Relaxed structures from a DFT study of an O vacancy near the interface of amorphous HfO2 on amorphous Al2O3

They can include metastable forms and reference structures, such as a clean host or a free molecule. Learned potentials proposed many of the starting structures, and made any amorphous part.

A reaction's end (Al52HHf40O157, charge +1), relaxed in HSE06:
250
Lattice="11 0 0 0 11 0 0 0 23.3476" pbc="T T T"
Al 3.321 7.152 0.027
O 0.769 4.511 0.154
Hf 0.068 6.545 0.229
Hf 1.191 9.485 0.347
Hf 4.703 2.291 0.436
O 2.416 0.159 0.536
O 9.687 3.082 0.52
O 3.768 5.444 0.536
O 7.163 7.28 0.589
Hf 8.18 1.848 0.812
Hf 4.539 9.987 0.96
Hf 8.116 8.943 1.089
O 1.747 7.59 1.199
O 10.101 8.23 1.155
O 4.439 7.796 1.338
O 8.59 10.983 1.464
O 7.49 5 1.579
O 0.988 1.93 1.671
Hf 5.386 5.785 1.823
O 6.331 9.803 1.797
O 4.425 1.127 1.997
O 5.08 3.735 1.95
O 10.236 5.672 2.035
Hf 0.091 3.764 2.138
O 0.911 9.823 2.369
O 7.094 1.763 2.643
O 3.462 9.907 2.635
Hf 2.319 0.665 2.724
O 1.672 4.386 3.031
Hf 2.982 7.966 3.071
Hf 10.764 8.207 3.138
O 8.464 9.021 3.16
Hf 8.454 5.271 3.331
Hf 7.373 10.866 3.348
O 4.006 6.26 3.39
O 9.536 3.483 3.507
O 6.635 6.494 3.461
Hf 5.252 2.581 3.659
O 1.302 7.076 3.744
O 3.434 1.752 4.099
O 9.473 6.954 4.192
O 7.056 3.969 4.288
O 1.195 0.813 4.399
O 8.946 0.521 4.471
O 4.448 4.175 4.564
Hf 2.555 5.16 4.597
Hf 7.52 7.955 4.729
O 6.419 9.75 4.779
Hf 8.357 2.467 4.974
O 3.269 8.489 4.956
O 10.796 9.077 4.954
O 6.423 1.551 5.141
Hf 5.728 5.576 5.395
Hf 10.728 0.037 5.453
O 1.813 3.506 5.548
O 7.802 5.998 5.614
O 5.81 7.566 5.84
Hf 2.555 1.553 6.003
O 4.117 0.192 6.126
Hf 4.655 9.242 6.07
O 10.269 2.019 6.163
O 10.097 5.079 6.152
O 1.32 6.055 6.169
Hf 10.498 7.173 6.151
O 8.608 8.537 6.293
O 3.882 5.735 6.488
O 4.188 2.684 6.742
O 8.144 3.14 6.835
O 1.377 10.951 6.779
Hf 0.69 4.082 7.078
Hf 5.58 1.238 7.242
O 6.248 4.946 7.263
Hf 8.374 5.066 7.335
O 0.849 8.217 7.378
O 9.872 10.629 7.412
O 7.675 0.824 7.566
Hf 7.903 9.836 7.595
Hf 2.499 6.969 7.709
O 5.872 10.085 7.715
O 1.585 2.332 7.827
O 3.702 8.65 7.873
Hf 9.397 1.792 8.042
Hf 4.499 4.215 8.006
O 9.576 6.811 7.957
O 2.185 4.917 8.22
Hf 0.652 9.998 8.372
O 9.993 3.861 8.476
O 5.897 2.688 8.697
O 4.01 0.83 8.769
O 10.963 0.818 9.391
O 8.018 5.527 9.435
O 4.343 5.918 9.385
O 8.377 9.254 9.388
Hf 4.33 9.927 9.484
O 3.563 3.306 9.62
Hf 2.165 1.7 9.697
O 1.936 6.954 9.674
O 2.129 10.389 9.74
H 7.113 5.506 9.755
Hf 9.49 7.444 9.899
O 8.79 2.115 9.972
O 0.017 8.707 9.974
O 5.841 8.497 10.087
Hf 2.522 5.109 10.275
O 5.832 0.04 10.492
O 1.236 3.598 10.502
Hf 9.26 3.992 10.535
Hf 5.266 2.176 10.581
O 10.267 5.863 10.963
Hf 4.784 7.046 10.975
O 3.556 8.764 11.106
Hf 7.231 9.704 11.111
O 5.33 4.047 11.222
Hf 10.155 0.897 11.309
O 3.546 1.405 11.28
Hf 1.488 8.952 11.439
O 8.482 7.948 11.566
O 1.143 1.416 11.727
O 8.266 0.289 11.815
O 10.135 2.918 11.973
O 3.246 6.048 11.974
O 6.359 6.387 12.024
Al 6.722 4.493 12.116
O 10.933 10.131 12.122
Al 0.898 3.212 12.189
O 6.424 2.126 12.601
Al 10.734 6.183 12.667
O 1.041 7.426 12.734
Al 2.668 1.203 12.791
O 0.734 4.793 13.045
Al 7.555 7.303 12.987
O 6.798 9.069 13.001
O 2.093 10.401 13.215
Al 8.039 1.41 13.278
O 2.219 2.907 13.386
O 9.093 6.144 13.492
O 9.849 0.875 13.598
Al 2.773 6.605 13.613
O 4.173 0.659 13.694
O 6.726 4.609 13.92
Al 0.293 10.716 13.861
O 3.532 8.202 13.987
Al 5.574 1.608 14.075
O 8.644 2.847 14.271
Al 8.448 4.585 14.251
Al 3.558 10.019 14.288
O 4.429 5.896 14.437
O 6.973 0.526 14.473
Al 6.807 9.77 14.639
Al 1.523 4.103 14.667
O 6.815 7.298 14.758
O 0.853 1.202 14.905
Al 10.219 2.146 14.909
Al 4.917 7.557 15.013
Al 5.43 4.638 15.101
O 1.984 5.849 15.057
O 10.762 9.684 15.198
O 5.219 2.841 15.342
O 10.791 3.887 15.305
O 5.168 9.499 15.282
O 8.18 9.248 15.635
O 3.029 10.785 15.801
O 8.452 5.241 15.922
O 2.358 3.199 15.996
Al 8.181 7.415 15.973
Al 2.185 1.344 16.052
O 9.959 7.141 16.207
O 9.605 1.245 16.3
Al 9.308 10.451 16.366
Al 10.26 5.24 16.493
Al 0.059 8.507 16.491
O 4.309 7.352 16.672
Al 2.3 6.292 16.796
O 5.852 4.914 16.873
Al 4.334 10.335 17.011
Al 5.502 2.423 17.11
O 1.627 7.959 17.133
O 5.297 0.754 17.299
O 7.244 2.878 17.351
Al 7.603 4.679 17.384
O 0.748 5.551 17.358
O 7.337 7.215 17.531
O 8.018 -0.001 17.635
Al 8.497 1.677 17.572
O 10.361 9.742 17.627
O 2.503 1.557 17.751
Al 2.555 3.397 17.776
Al 5.588 7.65 17.834
O 3.195 5.19 17.878
O 9.651 4.409 17.995
O 5.522 9.369 18.029
O 2.969 10.085 18.222
O 4.416 3.186 18.391
Al 4.891 4.996 18.442
Al 2.115 8.674 18.688
Al 6.872 10.271 18.716
O 1.203 3.556 18.953
Al 0.194 5.043 19.037
O 9.123 2.081 19.134
O 7.64 5.15 19.094
O 5.303 6.59 19.179
Al 10.703 10.405 19.24
Al 2.696 0.523 19.259
Al 8.005 7.008 19.302
O 9.717 6.93 19.54
O 7.637 8.889 19.536
O 0.869 0.657 19.558
Al 8.854 3.866 19.609
O 0.679 9.009 19.671
O 1.123 6.273 19.97
O 3.056 7.939 19.954
O 6.707 0.453 20.104
Al 1.023 2.326 20.208
O 2.774 2.008 20.288
O 5.371 4.446 20.263
Al 3.995 3.229 20.388
O 9.461 10.813 20.392
Al 8.273 1.304 20.537
Al 0.015 7.579 20.461
O 10.309 4.229 20.564
O 3.786 10.658 20.554
Al 2.698 6.327 20.789
O 7.867 3.073 20.884
Al 5.72 6.099 20.985
O 7.254 6.998 21.014
O 2.999 4.549 21.123
Al 7.247 8.736 21.243
Al 3.979 8.905 21.154
Al 5.289 0.326 21.26
O 5.082 2.266 21.429
O 5.661 9.389 21.567
Al 6.402 3.504 21.653
O 4.323 6.976 21.72
O 0.498 2.413 21.917
Al 9.553 10.655 22.136
O 0.104 8.094 22.174
O 8.492 1.035 22.313
Al 10.393 3.865 22.361
O 6.391 5.113 22.422
O 1.952 6.349 22.44
O 8.414 9.327 22.436
O 9.46 5.538 22.729
O 3.125 8.961 22.801
Al 2.522 4.563 22.898
O 0.087 10.952 22.899
O 5.181 0.407 23.034
O 2.836 2.803 23.232
Al 1.356 1.552 23.283
O 6.635 2.733 23.307
Al 7.792 5.748 23.315
